Relaxed crystal structures

Cs2Pb2O3 (I41/a), relaxed in HSE06:
{"group": "I4_1/a", "origin": 1, "cell": {"a": 15.559, "c": 8.486}, "sites": [["Cs", "16f", 0.1713, 0.0839, 0.7129], ["Pb", "16f", 0.1139, 0.0569, 0.1586], ["O", "16f", 0.1449, 0.9499, 0.0025], ["O", "8e", 0, 0, 0.2571]]}

Cs2Pb2O3 (P-1), relaxed in HSE06:
{"group": "P-1", "cell": {"a": 8.097, "b": 10.931, "c": 11.917, "alpha": 85.82, "beta": 68.91, "gamma": 81.54}, "sites": [["Cs", "2i", 0.0517, 0.0489, 0.1655], ["Cs", "2i", 0.2499, 0.5473, 0.3424], ["Cs", "2i", 0.2459, 0.3817, -0.0134], ["Cs", "2i", 0.4215, 0.8115, 0.5358], ["Pb", "2i", 0.0876, 0.1702, 0.5721], ["Pb", "2i", 0.1298, 0.7211, 0.0912], ["Pb", "2i", 0.2337, 0.4535, 0.6727], ["Pb", "2i", 0.3644, 0.1189, 0.7854], ["O", "2i", 0.0057, 0.5561, 0.168], ["O", "2i", 0.1189, 0.7968, 0.2545], ["O", "2i", 0.1024, 0.1639, 0.9269], ["O", "2i", 0.1826, 0.35, 0.5436], ["O", "2i", 0.2812, 0.0636, 0.6429], ["O", "2i", 0.4078, 0.3084, 0.7225]]}

Cs2Pb2O3 (Pnma), relaxed in HSE06:
{"group": "Pnma", "cell": {"a": 14.051, "b": 6.365, "c": 9.185}, "sites": [["Cs", "4c", 0.6421, 0.25, 0.9649], ["Cs", "4c", 0.3974, 0.25, 0.3253], ["Pb", "4c", 0.3702, 0.25, 0.7871], ["Pb", "4c", 0.1975, 0.25, 0.0855], ["O", "8d", 0.2714, -0.0032, 0.7437], ["O", "4c", 0.3462, 0.25, 1.0189]]}

Cs8Pb7SnO12 (Pm), relaxed in HSE06:
{"group": "Pm", "cell": {"a": 14.135, "b": 6.337, "c": 9.224, "beta": 89.3}, "sites": [["Cs", "1a", 0.6421, 0, 0.9649], ["Cs", "1b", 0.8531, 0.5, 0.4607], ["Cs", "1b", 0.3541, 0.5, 0.0371], ["Cs", "1a", 0.1415, 0, 0.5475], ["Cs", "1a", 0.3976, 0, 0.3302], ["Cs", "1b", 0.1036, 0.5, 0.834], ["Cs", "1b", 0.6001, 0.5, 0.6766], ["Cs", "1a", 0.8964, 0, 0.1709], ["Pb", "1a", 0.3674, 0, 0.7976], ["Pb", "1b", 0.1292, 0.5, 0.2949], ["Pb", "1b", 0.6272, 0.5, 0.2109], ["Pb", "1a", 0.8663, 0, 0.7065], ["Sn", "1a", 0.1971, 0, 0.106], ["Pb", "1b", 0.3036, 0.5, 0.5871], ["Pb", "1b", 0.7998, 0.5, 0.9097], ["Pb", "1a", 0.6941, 0, 0.4109], ["O", "1a", 0.3338, 0, 0.0275], ["O", "1b", 0.1559, 0.5, 0.5235], ["O", "1b", 0.6519, 0.5, 0.9799], ["O", "1a", 0.8413, 0, 0.4764], ["O", "2c", 0.2725, 0.2539, 0.745], ["O", "2c", 0.227, 0.2409, 0.2489], ["O", "2c", 0.7255, 0.2472, 0.2531], ["O", "2c", 0.7679, 0.2534, 0.7528]]}

Cs8Pb7SnO12 (P1), relaxed in HSE06:
{"group": "P1", "cell": {"a": 8.053, "b": 10.917, "c": 12.089, "alpha": 85.22, "beta": 67.65, "gamma": 80.64}, "sites": [["Cs", "1a", 0.0517, 0.0489, 0.1655], ["Cs", "1a", 0.9355, 0.9555, 0.8513], ["Cs", "1a", 0.2631, 0.5439, 0.3466], ["Cs", "1a", 0.7518, 0.4577, 0.6681], ["Cs", "1a", 0.2685, 0.3767, 0.9906], ["Cs", "1a", 0.7598, 0.6126, 0.0275], ["Cs", "1a", 0.4264, 0.8098, 0.5454], ["Cs", "1a", 0.5847, 0.1883, 0.4655], ["Pb", "1a", 0.0849, 0.1723, 0.5886], ["Pb", "1a", 0.924, 0.8295, 0.4283], ["Pb", "1a", 0.1432, 0.7181, 0.0944], ["Pb", "1a", 0.3722, 0.1167, 0.7883], ["Pb", "1a", 0.2418, 0.4517, 0.6783], ["Pb", "1a", 0.7801, 0.5434, 0.3362], ["Sn", "1a", -0.1149, 0.2835, 0.9147], ["Pb", "1a", 0.6382, 0.8782, 0.2246], ["O", "1a", 0.0218, 0.5523, 0.1743], ["O", "1a", 1.0016, 0.439, 0.8409], ["O", "1a", 0.1326, 0.7952, 0.254], ["O", "1a", 0.8838, 0.2124, 0.7661], ["O", "1a", 0.1046, 0.1695, 0.9298], ["O", "1a", 0.905, 0.8341, 0.0806], ["O", "1a", 0.1876, 0.3496, 0.5531], ["O", "1a", 0.8307, 0.6488, 0.4612], ["O", "1a", 0.285, 0.0625, 0.6514], ["O", "1a", 0.7237, 0.935, 0.3621], ["O", "1a", 0.4218, 0.3045, 0.722], ["O", "1a", 0.5991, 0.6883, 0.2897]]}

Cs2Pb2O3 (Cmcm), relaxed in HSE06:
{"group": "Cmcm", "cell": {"a": 9.198, "b": 13.092, "c": 6.457}, "sites": [["Cs", "4c", 0, 0.1156, 0.25], ["Cs", "4c", 0, 0.621, 0.25], ["Pb", "8g", 0.2342, 0.89, 0.25], ["O", "4c", 0, 0.8712, 0.25], ["O", "8e", 0.2557, 0, 0]]}

Cs3TlPb4O6 (P21/m), relaxed in HSE06:
{"group": "P2_1/m", "cell": {"a": 13.731, "b": 6.343, "c": 9.118, "beta": 87.16}, "sites": [["Cs", "2e", 0.6253, 0.25, 0.9967], ["Cs", "2e", 0.1491, 0.25, 0.528], ["Tl", "2e", 0.371, 0.25, 0.265], ["Cs", "2e", 0.8922, 0.25, 0.1896], ["Pb", "2e", 0.3837, 0.25, 0.7547], ["Pb", "2e", 0.8667, 0.25, 0.7267], ["Pb", "2e", 0.1972, 0.25, 0.048], ["Pb", "2e", 0.6841, 0.25, 0.4383], ["O", "4f", 0.2798, 0.9976, 0.7249], ["O", "4f", 0.7691, 0.9875, 0.7862], ["O", "2e", 0.3534, 0.25, -0.0025], ["O", "2e", 0.8393, 0.25, 0.499]]}

Cs8Pb7SnO12 (P1), relaxed in HSE06:
{"group": "P1", "cell": {"a": 8.045, "b": 10.88, "c": 11.822, "alpha": 86.15, "beta": 70.08, "gamma": 81.44}, "sites": [["Cs", "1a", 0.0517, 0.0489, 0.1655], ["Cs", "1a", 0.9577, 0.9431, 0.8271], ["Cs", "1a", 0.2565, 0.5454, 0.3445], ["Cs", "1a", 0.7495, 0.4555, 0.6528], ["Cs", "1a", 0.2583, 0.3788, 0.9852], ["Cs", "1a", 0.7676, 0.6155, 0.0032], ["Cs", "1a", 0.4231, 0.8035, 0.5286], ["Cs", "1a", 0.583, 0.184, 0.4628], ["Sn", "1a", 0.2353, 0.4442, 0.6736], ["Pb", "1a", 0.9131, 0.8283, 0.4281], ["Pb", "1a", 0.1379, 0.7207, 0.0911], ["Pb", "1a", 0.3695, 0.1151, 0.7825], ["Pb", "1a", 0.0907, 0.1685, 0.5674], ["Pb", "1a", 0.7769, 0.5416, 0.3191], ["Pb", "1a", 0.8787, 0.275, 0.9016], ["Pb", "1a", 0.6404, 0.8777, 0.2073], ["O", "1a", 0.0168, 0.5534, 0.1631], ["O", "1a", 0.0099, 0.4374, 0.8214], ["O", "1a", 0.1222, 0.7968, 0.2573], ["O", "1a", 0.8836, 0.1972, 0.7392], ["O", "1a", 0.1091, 0.1581, 0.923], ["O", "1a", 0.9045, 0.8347, 0.0693], ["O", "1a", 0.1848, 0.3496, 0.5485], ["O", "1a", 0.823, 0.6466, 0.4517], ["O", "1a", 0.2843, 0.059, 0.639], ["O", "1a", 0.7202, 0.9345, 0.3531], ["O", "1a", 0.4038, 0.3077, 0.721], ["O", "1a", 0.6018, 0.6863, 0.2665]]}

Cs8Pb7SnO12 (P21/m), relaxed in HSE06:
{"group": "P2_1/m", "cell": {"a": 14.068, "b": 6.332, "c": 18.338, "beta": 90.27}, "sites": [["Cs", "2e", 0.638, 0.25, 0.4802], ["Cs", "2e", 0.6422, 0.25, 0.9813], ["Cs", "2e", 0.141, 0.25, 0.2671], ["Cs", "2e", 0.1437, 0.25, 0.7667], ["Cs", "2e", 0.3983, 0.25, 0.166], ["Cs", "2e", 0.4004, 0.25, 0.66], ["Cs", "2e", 0.8971, 0.25, 0.0875], ["Cs", "2e", 0.8957, 0.25, 0.5857], ["Sn", "2e", 0.3627, 0.25, 0.3955], ["Pb", "2e", 0.3699, 0.25, 0.8948], ["Pb", "2e", 0.8697, 0.25, 0.3572], ["Pb", "2e", 0.8697, 0.25, 0.8547], ["Pb", "2e", 0.1979, 0.25, 0.0443], ["Pb", "2e", 0.1948, 0.25, 0.5425], ["Pb", "2e", 0.6972, 0.25, 0.2066], ["Pb", "2e", 0.696, 0.25, 0.7056], ["O", "4f", 0.2725, 0.0038, 0.3728], ["O", "4f", 0.2709, 0.9968, 0.8727], ["O", "4f", 0.7708, 0.9964, 0.3789], ["O", "4f", 0.7707, 0.997, 0.8761], ["O", "2e", 0.3459, 0.25, 0.0109], ["O", "2e", 0.342, 0.25, 0.5053], ["O", "2e", 0.8457, 0.25, 0.2411], ["O", "2e", 0.8445, 0.25, 0.7384]]}
